Relaxed structures: Pm-3m ZrIr3(100) on P63/mmc Ru(10-10)

3 cells of ZrIr3(100) on 4 of Ru(10-10), with [011] along [1-210]; the film is strained by +2.0% and −3.2% in the plane and +0.6% along its normal. The learned potential PET-MAD placed the film on the substrate, for up to three pairs of terminations. DFT then relaxed up to 6 Å on each side of the interface, with the rest of the substrate held and the rest of the film rigid, and the same atoms of each slab alone.

The interface (27 Ir, 40 Ru and 9 Zr atoms), relaxed in r2SCAN+rVV10:
76
Lattice="-5.3983 0 0 -2.6992 -8.5338 0 0 0 35.84" pbc="T T F"
Ru -5.397 -5.338 7.064
Ru -2.698 -5.338 7.064
Ru -5.397 -1.071 7.064
Ru -2.698 -1.071 7.064
Ru -6.746 -7.471 7.725
Ru -4.047 -7.471 7.725
Ru -4.047 -3.204 7.725
Ru -1.348 -3.204 7.725
Ru -6.749 -5.335 9.249
Ru -4.05 -5.335 9.249
Ru -4.05 -1.068 9.249
Ru -1.35 -1.068 9.249
Ru -5.399 -7.469 10.019
Ru -2.699 -7.469 10.019
Ru -5.399 -3.202 10.019
Ru -2.699 -3.202 10.019
Ru -5.399 -5.334 11.603
Ru -2.7 -5.334 11.603
Ru -5.399 -1.067 11.603
Ru -2.7 -1.067 11.603
Ru -6.749 -7.458 12.37
Ru -4.05 -7.455 12.367
Ru -4.048 -3.213 12.367
Ru -1.35 -3.211 12.371
Ru -4.05 -1.069 13.911
Ru -1.35 -1.065 13.911
Ru -6.749 -5.334 14
Ru -4.049 -5.334 14.001
Ru -5.404 -7.459 14.706
Ru -2.697 -7.459 14.705
Ru -5.401 -3.209 14.705
Ru -2.695 -3.21 14.706
Ru -5.398 -1.065 16.135
Ru -2.699 -1.07 16.135
Ru -5.398 -5.337 16.317
Ru -2.701 -5.331 16.316
Ru -6.749 -7.595 17.011
Ru -4.06 -7.583 17.035
Ru -4.052 -3.086 17.036
Ru -1.336 -3.074 17.012
Ir -5.398 -1.083 18.72
Ir -2.698 -1.054 18.722
Ir -5.409 -6.649 18.986
Ir -2.701 -6.64 18.978
Ir -5.396 -4.03 18.983
Ir -2.688 -4.029 18.977
Ir -6.752 -8.178 20.8
Zr -4.051 -8.203 20.84
Zr -4.043 -2.47 20.839
Ir -1.345 -2.496 20.799
Ir -4.048 -5.337 20.982
Zr -6.748 -5.336 21.074
Ir -5.397 -1.07 22.848
Ir -2.698 -1.07 22.85
Ir -5.395 -6.799 22.886
Ir -2.704 -6.8 22.889
Ir -5.393 -3.872 22.887
Ir -2.701 -3.875 22.887
Zr -4.049 -8.18 24.832
Zr -6.748 -5.336 24.832
Zr -4.049 -2.491 24.832
Ir -6.747 -8.182 24.874
Ir -4.048 -5.337 24.874
Ir -1.349 -2.493 24.874
Ir -5.394 -6.76 26.853
Ir -2.697 -6.762 26.853
Ir -5.396 -3.918 26.853
Ir -2.695 -3.915 26.853
Ir -5.395 -1.071 26.853
Ir -2.697 -1.073 26.853
Ir -6.744 -8.185 28.758
Zr -4.045 -8.181 28.818
Zr -6.744 -5.336 28.818
Ir -4.045 -5.34 28.758
Zr -4.045 -2.491 28.818
Ir -1.345 -2.495 28.758

The strained slab of Pm-3m ZrIr3(100) alone (27 Ir and 9 Zr atoms), relaxed in r2SCAN+rVV10:
36
Lattice="-5.3983 0 0 -2.6992 -8.5338 0 0 0 23.04" pbc="T T F"
Ir -5.399 -6.756 6.599
Ir -2.699 -6.756 6.592
Ir -5.398 -3.913 6.592
Ir -2.699 -3.913 6.599
Ir -5.399 -1.068 6.599
Ir -2.699 -1.068 6.592
Ir -6.748 -8.179 8.502
Zr -4.049 -8.179 8.488
Zr -6.747 -5.334 8.488
Ir -4.048 -5.335 8.502
Zr -4.049 -2.49 8.488
Ir -1.349 -2.49 8.502
Ir -5.398 -6.757 10.486
Ir -2.699 -6.757 10.483
Ir -5.398 -3.912 10.483
Ir -2.699 -3.912 10.485
Ir -5.398 -1.067 10.485
Ir -2.699 -1.068 10.483
Zr -4.05 -8.178 12.436
Zr -6.749 -5.333 12.436
Zr -4.05 -2.489 12.436
Ir -6.748 -8.18 12.477
Ir -4.049 -5.335 12.477
Ir -1.349 -2.49 12.477
Ir -5.395 -6.758 14.457
Ir -2.697 -6.76 14.457
Ir -5.396 -3.915 14.457
Ir -2.696 -3.913 14.457
Ir -5.395 -1.068 14.457
Ir -2.697 -1.071 14.457
Ir -6.744 -8.182 16.361
Zr -4.045 -8.178 16.421
Zr -6.744 -5.334 16.421
Ir -4.045 -5.338 16.361
Zr -4.045 -2.489 16.421
Ir -1.346 -2.493 16.361

The interface (27 Ir, 40 Ru and 9 Zr atoms), relaxed in r2SCAN+rVV10:
76
Lattice="-5.3983 0 0 -2.6992 -8.5338 0 0 0 35.84" pbc="T T F"
Ru -5.397 -5.338 7.042
Ru -2.698 -5.338 7.042
Ru -5.397 -1.071 7.042
Ru -2.698 -1.071 7.042
Ru -6.746 -7.471 7.704
Ru -4.047 -7.471 7.704
Ru -4.047 -3.204 7.704
Ru -1.348 -3.204 7.704
Ru -6.749 -5.335 9.228
Ru -4.05 -5.335 9.228
Ru -4.05 -1.068 9.228
Ru -1.35 -1.068 9.228
Ru -5.399 -7.469 9.997
Ru -2.699 -7.469 9.997
Ru -5.399 -3.202 9.997
Ru -2.699 -3.202 9.997
Ru -5.399 -5.334 11.582
Ru -2.7 -5.334 11.582
Ru -5.399 -1.067 11.582
Ru -2.7 -1.067 11.582
Ru -6.751 -7.479 12.348
Ru -4.049 -7.478 12.346
Ru -4.047 -3.19 12.348
Ru -1.351 -3.191 12.346
Ru -6.755 -5.332 13.892
Ru -4.043 -5.337 13.891
Ru -4.05 -1.068 13.982
Ru -1.35 -1.068 13.989
Ru -5.401 -7.482 14.664
Ru -2.699 -7.487 14.684
Ru -5.397 -3.188 14.664
Ru -2.7 -3.182 14.684
Ru -5.399 -5.335 16.098
Ru -2.7 -5.334 16.161
Ru -5.401 -1.103 16.334
Ru -2.698 -1.032 16.335
Ru -6.725 -7.343 16.966
Ru -4.077 -7.343 16.967
Ru -4.074 -3.326 16.966
Ru -1.323 -3.328 16.966
Ir -2.7 -5.338 18.824
Zr -5.399 -5.337 18.943
Zr -2.698 -8.305 19.097
Ir -5.399 -8.164 19.086
Ir -5.401 -2.511 19.087
Zr -2.702 -2.37 19.098
Ir -6.76 -6.728 20.949
Ir -4.039 -3.948 20.949
Ir -4.04 -6.733 20.951
Ir -1.361 -3.942 20.951
Ir -4.05 -1.071 21.051
Ir -1.351 -1.071 21.05
Ir -5.399 -8.167 23
Zr -2.7 -8.165 22.989
Zr -5.399 -5.338 22.967
Ir -2.7 -5.338 22.983
Ir -5.399 -2.509 23
Zr -2.7 -2.51 22.989
Ir -6.749 -6.76 24.961
Ir -4.05 -6.76 24.961
Ir -4.05 -3.916 24.961
Ir -1.351 -3.915 24.961
Ir -4.05 -1.071 24.961
Ir -1.351 -1.071 24.961
Zr -2.7 -8.181 26.925
Zr -5.399 -5.336 26.925
Zr -2.7 -2.491 26.925
Ir -5.4 -8.183 26.965
Ir -2.7 -5.338 26.965
Ir -5.4 -2.493 26.965
Ir -6.747 -6.764 28.823
Ir -4.047 -6.762 28.825
Ir -4.048 -3.919 28.823
Ir -1.347 -3.917 28.825
Ir -4.047 -1.073 28.825
Ir -1.349 -1.074 28.823

The strained slab of Pm-3m ZrIr3(100) alone (27 Ir and 9 Zr atoms), relaxed in r2SCAN+rVV10:
36
Lattice="-5.3983 0 0 -2.6992 -8.5338 0 0 0 23.04" pbc="T T F"
Zr -2.701 -8.184 6.634
Zr -5.4 -5.339 6.634
Zr -2.7 -2.494 6.634
Ir -5.4 -8.186 6.702
Ir -2.701 -5.341 6.702
Ir -5.4 -2.497 6.702
Ir -6.75 -6.763 8.588
Ir -4.051 -6.763 8.592
Ir -4.05 -3.918 8.587
Ir -1.351 -3.918 8.592
Ir -4.051 -1.074 8.592
Ir -1.351 -1.073 8.588
Ir -5.4 -8.185 10.583
Zr -2.701 -8.184 10.589
Zr -5.4 -5.34 10.588
Ir -2.701 -5.34 10.583
Ir -5.4 -2.496 10.583
Zr -2.701 -2.495 10.588
Ir -6.75 -6.763 12.557
Ir -4.051 -6.762 12.557
Ir -4.051 -3.918 12.557
Ir -1.351 -3.917 12.557
Ir -4.051 -1.073 12.557
Ir -1.352 -1.073 12.557
Zr -2.701 -8.183 14.521
Zr -5.4 -5.338 14.521
Zr -2.701 -2.494 14.521
Ir -5.401 -8.185 14.56
Ir -2.701 -5.34 14.56
Ir -5.401 -2.496 14.56
Ir -6.748 -6.766 16.418
Ir -4.048 -6.764 16.42
Ir -4.049 -3.921 16.418
Ir -1.348 -3.92 16.42
Ir -4.048 -1.075 16.42
Ir -1.35 -1.077 16.418
